Relaxed structures from a DFT study of CHCO adsorbed on Ir(211)

They can include metastable forms and reference structures, such as a clean host or a free molecule. Learned potentials proposed many of the starting structures, and made any amorphous part.

A slab (C2HIr72O), relaxed in rev-vdW-DF2 with the first 36 atoms held:
76
Lattice="10.5678 0 0 -2.1136 10.3543 0 0 0 25" pbc="T T F"
Ir 9.511 0.863 6
Ir 7.397 2.589 6
Ir 5.284 4.314 6
Ir 3.17 6.04 6
Ir 1.057 7.766 6
Ir -1.057 9.492 6
Ir 3.523 0 6.788
Ir 1.409 1.726 6.788
Ir -0.705 3.451 6.788
Ir 7.75 5.177 6.788
Ir 5.636 6.903 6.788
Ir 3.523 8.629 6.788
Ir 5.988 0.863 7.575
Ir 3.875 2.589 7.575
Ir 1.761 4.314 7.575
Ir -0.352 6.04 7.575
Ir 8.102 7.766 7.575
Ir 5.988 9.492 7.575
Ir 0 0 8.363
Ir 8.454 1.726 8.363
Ir 6.341 3.451 8.363
Ir 4.227 5.177 8.363
Ir 2.114 6.903 8.363
Ir 0 8.629 8.363
Ir 2.466 0.863 9.151
Ir 0.352 2.589 9.151
Ir 8.806 4.314 9.151
Ir 6.693 6.04 9.151
Ir 4.579 7.766 9.151
Ir 2.466 9.492 9.151
Ir 7.045 0 9.938
Ir 4.932 1.726 9.938
Ir 2.818 3.451 9.938
Ir 0.705 5.177 9.938
Ir -1.409 6.903 9.938
Ir 7.045 8.629 9.938
Ir 9.499 0.849 10.727
Ir 7.383 2.573 10.711
Ir 5.267 4.296 10.715
Ir 3.159 6.027 10.707
Ir 1.042 7.746 10.714
Ir -1.069 9.475 10.711
Ir 7.726 5.155 11.447
Ir 1.392 10.327 11.447
Ir 1.383 1.697 11.466
Ir 9.841 3.421 11.465
Ir 5.615 6.873 11.458
Ir 3.497 8.602 11.458
Ir 3.879 2.587 12.249
Ir -0.355 6.044 12.25
Ir 5.985 9.488 12.241
Ir 6.008 0.862 12.256
Ir 1.755 4.306 12.262
Ir 8.097 7.784 12.256
Ir 6.35 3.434 13.127
Ir 4.226 5.171 13.139
Ir 2.108 6.901 13.139
Ir -0.019 8.633 13.127
Ir 10.562 0.005 13.227
Ir 8.461 1.719 13.229
Ir 2.497 0.84 13.778
Ir 0.397 2.645 13.823
Ir 8.779 4.34 13.777
Ir 6.671 5.989 13.778
Ir 4.544 7.721 13.759
Ir 2.42 9.46 13.778
Ir 4.888 1.64 14.494
Ir 2.823 3.395 14.501
Ir 0.649 5.171 14.501
Ir 9.083 6.843 14.494
Ir 6.964 8.526 14.542
Ir 4.845 10.254 14.543
C 9.543 0.909 14.968
O -0.311 1.781 15.604
C 6.613 10.256 15.625
H 6.611 10.252 16.726

A slab (C2HIr72O), relaxed in rev-vdW-DF2 with the first 36 atoms held:
76
Lattice="10.5678 0 0 -2.1136 10.3543 0 0 0 25" pbc="T T F"
Ir 9.511 0.863 6
Ir 7.397 2.589 6
Ir 5.284 4.314 6
Ir 3.17 6.04 6
Ir 1.057 7.766 6
Ir -1.057 9.492 6
Ir 3.523 0 6.788
Ir 1.409 1.726 6.788
Ir -0.705 3.451 6.788
Ir 7.75 5.177 6.788
Ir 5.636 6.903 6.788
Ir 3.523 8.629 6.788
Ir 5.988 0.863 7.575
Ir 3.875 2.589 7.575
Ir 1.761 4.314 7.575
Ir -0.352 6.04 7.575
Ir 8.102 7.766 7.575
Ir 5.988 9.492 7.575
Ir 0 0 8.363
Ir 8.454 1.726 8.363
Ir 6.341 3.451 8.363
Ir 4.227 5.177 8.363
Ir 2.114 6.903 8.363
Ir 0 8.629 8.363
Ir 2.466 0.863 9.151
Ir 0.352 2.589 9.151
Ir 8.806 4.314 9.151
Ir 6.693 6.04 9.151
Ir 4.579 7.766 9.151
Ir 2.466 9.492 9.151
Ir 7.045 0 9.938
Ir 4.932 1.726 9.938
Ir 2.818 3.451 9.938
Ir 0.705 5.177 9.938
Ir -1.409 6.903 9.938
Ir 7.045 8.629 9.938
Ir 9.499 0.846 10.71
Ir 7.386 2.574 10.727
Ir 5.27 4.3 10.711
Ir 3.154 6.022 10.715
Ir 1.046 7.753 10.707
Ir -1.071 9.472 10.714
Ir 1.393 1.699 11.447
Ir 5.613 6.882 11.447
Ir 9.838 3.423 11.466
Ir 7.727 5.146 11.466
Ir 3.501 8.599 11.458
Ir 1.384 10.328 11.458
Ir 5.986 0.86 12.241
Ir 1.766 4.313 12.25
Ir 8.1 7.771 12.25
Ir 3.895 2.589 12.256
Ir -0.358 6.032 12.262
Ir 5.984 9.511 12.256
Ir 10.549 0.006 13.127
Ir 4.237 5.16 13.127
Ir 2.114 6.898 13.139
Ir -0.005 8.628 13.139
Ir 8.448 1.732 13.23
Ir 6.348 3.447 13.226
Ir 2.421 0.832 13.778
Ir 0.384 2.567 13.778
Ir 8.853 4.371 13.824
Ir 6.665 6.066 13.778
Ir 4.558 7.715 13.778
Ir 2.43 9.448 13.76
Ir 4.847 1.626 14.543
Ir 2.775 3.367 14.494
Ir 0.71 5.122 14.501
Ir 9.103 6.897 14.501
Ir 6.971 8.569 14.494
Ir 4.851 10.251 14.543
C 7.437 2.629 14.968
C 6.614 1.629 15.625
O 8.148 3.504 15.604
H 6.61 1.627 16.726

A slab (C2HIr72O), relaxed in rev-vdW-DF2 with the first 36 atoms held:
76
Lattice="10.5678 0 0 -2.1136 10.3543 0 0 0 25" pbc="T T F"
Ir 9.511 0.863 6
Ir 7.397 2.589 6
Ir 5.284 4.314 6
Ir 3.17 6.04 6
Ir 1.057 7.766 6
Ir -1.057 9.492 6
Ir 3.523 0 6.788
Ir 1.409 1.726 6.788
Ir -0.705 3.451 6.788
Ir 7.75 5.177 6.788
Ir 5.636 6.903 6.788
Ir 3.523 8.629 6.788
Ir 5.988 0.863 7.575
Ir 3.875 2.589 7.575
Ir 1.761 4.314 7.575
Ir -0.352 6.04 7.575
Ir 8.102 7.766 7.575
Ir 5.988 9.492 7.575
Ir 0 0 8.363
Ir 8.454 1.726 8.363
Ir 6.341 3.451 8.363
Ir 4.227 5.177 8.363
Ir 2.114 6.903 8.363
Ir 0 8.629 8.363
Ir 2.466 0.863 9.151
Ir 0.352 2.589 9.151
Ir 8.806 4.314 9.151
Ir 6.693 6.04 9.151
Ir 4.579 7.766 9.151
Ir 2.466 9.492 9.151
Ir 7.045 0 9.938
Ir 4.932 1.726 9.938
Ir 2.818 3.451 9.938
Ir 0.705 5.177 9.938
Ir -1.409 6.903 9.938
Ir 7.045 8.629 9.938
Ir 9.497 0.843 10.713
Ir 7.381 2.572 10.719
Ir 5.267 4.299 10.719
Ir 3.153 6.019 10.718
Ir 1.04 7.747 10.718
Ir -1.074 9.473 10.718
Ir 1.392 1.7 11.454
Ir 9.842 3.423 11.458
Ir 7.729 5.157 11.456
Ir 5.612 6.881 11.457
Ir 3.502 8.606 11.459
Ir 1.388 10.333 11.458
Ir 5.996 0.867 12.263
Ir 3.893 2.582 12.268
Ir 1.776 4.312 12.265
Ir -0.348 6.048 12.256
Ir 8.098 7.779 12.26
Ir 5.992 9.505 12.261
Ir 10.561 0.002 13.141
Ir 8.456 1.727 13.124
Ir 6.347 3.461 13.123
Ir 4.228 5.179 13.143
Ir 2.114 6.903 13.149
Ir -0.003 8.63 13.152
Ir 2.428 0.844 13.767
Ir 0.341 2.58 13.779
Ir 8.8 4.311 13.778
Ir 6.684 6.028 13.778
Ir 4.567 7.757 13.779
Ir 2.436 9.459 13.769
Ir 2.753 3.375 14.502
Ir 0.649 5.107 14.499
Ir 9.096 6.839 14.502
Ir 6.98 8.557 14.5
Ir 4.863 1.692 14.589
Ir 4.886 10.293 14.561
C 6.371 1.129 16.062
H 7.04 1.869 16.52
C 5.063 0.969 16.564
O 4.306 0.686 17.434

A slab (C2HIr72O), relaxed in rev-vdW-DF2 with the first 36 atoms held:
76
Lattice="10.5678 0 0 -2.1136 10.3543 0 0 0 25" pbc="T T F"
Ir 9.511 0.863 6
Ir 7.397 2.589 6
Ir 5.284 4.314 6
Ir 3.17 6.04 6
Ir 1.057 7.766 6
Ir -1.057 9.492 6
Ir 3.523 0 6.788
Ir 1.409 1.726 6.788
Ir -0.705 3.451 6.788
Ir 7.75 5.177 6.788
Ir 5.636 6.903 6.788
Ir 3.523 8.629 6.788
Ir 5.988 0.863 7.575
Ir 3.875 2.589 7.575
Ir 1.761 4.314 7.575
Ir -0.352 6.04 7.575
Ir 8.102 7.766 7.575
Ir 5.988 9.492 7.575
Ir 0 0 8.363
Ir 8.454 1.726 8.363
Ir 6.341 3.451 8.363
Ir 4.227 5.177 8.363
Ir 2.114 6.903 8.363
Ir 0 8.629 8.363
Ir 2.466 0.863 9.151
Ir 0.352 2.589 9.151
Ir 8.806 4.314 9.151
Ir 6.693 6.04 9.151
Ir 4.579 7.766 9.151
Ir 2.466 9.492 9.151
Ir 7.045 0 9.938
Ir 4.932 1.726 9.938
Ir 2.818 3.451 9.938
Ir 0.705 5.177 9.938
Ir -1.409 6.903 9.938
Ir 7.045 8.629 9.938
Ir 9.494 0.852 10.71
Ir 7.378 2.571 10.718
Ir 5.266 4.293 10.72
Ir 3.158 6.023 10.714
Ir 1.036 7.749 10.72
Ir -1.072 9.471 10.707
Ir 1.389 1.698 11.451
Ir 9.84 3.434 11.451
Ir 7.726 5.151 11.462
Ir 5.619 6.88 11.459
Ir 3.502 8.603 11.452
Ir 1.37 10.304 11.478
Ir 1.768 4.322 12.248
Ir 5.988 0.864 12.258
Ir 3.88 2.591 12.254
Ir -0.347 6.045 12.258
Ir 8.104 7.778 12.251
Ir 6 9.494 12.259
Ir 0.008 0.027 13.091
Ir 8.449 1.712 13.136
Ir 6.342 3.462 13.139
Ir 4.218 5.187 13.149
Ir 2.099 6.909 13.131
Ir -0.003 8.665 13.349
Ir 2.463 0.907 13.783
Ir 0.338 2.585 13.775
Ir 8.8 4.257 13.782
Ir 6.666 6.034 13.781
Ir 4.55 7.744 13.779
Ir 2.493 9.474 13.788
Ir 4.888 1.664 14.502
Ir 2.764 3.402 14.499
Ir 0.655 5.089 14.495
Ir 9.091 6.773 14.495
Ir 7.048 8.594 14.527
Ir 4.88 10.288 14.5
C -0.651 8.495 15.313
C 8.65 9.143 15.723
H 0.119 8.445 16.097
O 8.365 9.703 16.76

A slab (C2HIr72O), relaxed in rev-vdW-DF2 with the first 36 atoms held:
76
Lattice="10.5678 0 0 -2.1136 10.3543 0 0 0 25" pbc="T T F"
Ir 9.511 0.863 6
Ir 7.397 2.589 6
Ir 5.284 4.314 6
Ir 3.17 6.04 6
Ir 1.057 7.766 6
Ir -1.057 9.492 6
Ir 3.523 0 6.788
Ir 1.409 1.726 6.788
Ir -0.705 3.451 6.788
Ir 7.75 5.177 6.788
Ir 5.636 6.903 6.788
Ir 3.523 8.629 6.788
Ir 5.988 0.863 7.575
Ir 3.875 2.589 7.575
Ir 1.761 4.314 7.575
Ir -0.352 6.04 7.575
Ir 8.102 7.766 7.575
Ir 5.988 9.492 7.575
Ir 0 0 8.363
Ir 8.454 1.726 8.363
Ir 6.341 3.451 8.363
Ir 4.227 5.177 8.363
Ir 2.114 6.903 8.363
Ir 0 8.629 8.363
Ir 2.466 0.863 9.151
Ir 0.352 2.589 9.151
Ir 8.806 4.314 9.151
Ir 6.693 6.04 9.151
Ir 4.579 7.766 9.151
Ir 2.466 9.492 9.151
Ir 7.045 0 9.938
Ir 4.932 1.726 9.938
Ir 2.818 3.451 9.938
Ir 0.705 5.177 9.938
Ir -1.409 6.903 9.938
Ir 7.045 8.629 9.938
Ir 9.5 0.85 10.718
Ir 7.387 2.575 10.718
Ir 5.274 4.299 10.707
Ir 3.156 6.02 10.717
Ir 1.04 7.748 10.717
Ir -1.069 9.479 10.707
Ir 1.394 1.699 11.462
Ir 9.839 3.422 11.452
Ir 7.727 5.157 11.462
Ir 5.607 6.881 11.469
Ir 3.501 8.602 11.469
Ir 1.393 10.321 11.469
Ir 5.988 0.859 12.25
Ir 3.883 2.602 12.247
Ir 8.113 7.776 12.247
Ir 5.985 9.49 12.249
Ir 1.758 4.313 12.26
Ir -0.352 6.037 12.26
Ir 0.005 0.003 13.142
Ir 6.343 3.457 13.142
Ir 4.247 5.158 13.119
Ir -0.023 8.644 13.119
Ir 8.454 1.725 13.152
Ir 2.093 6.878 13.179
Ir 2.47 0.839 13.778
Ir 0.339 2.585 13.783
Ir 8.806 4.3 13.783
Ir 6.669 6.039 13.778
Ir 4.589 7.783 13.887
Ir 2.481 9.503 13.888
Ir 7.068 0.028 14.503
Ir 4.877 1.704 14.501
Ir 2.773 3.357 14.495
Ir 9.076 6.84 14.494
Ir 7.035 8.57 14.501
Ir 0.628 5.084 14.561
C 2.284 7.105 15.167
C 3.17 8.195 15.402
O 1.659 6.338 15.956
H 3.434 8.519 16.416
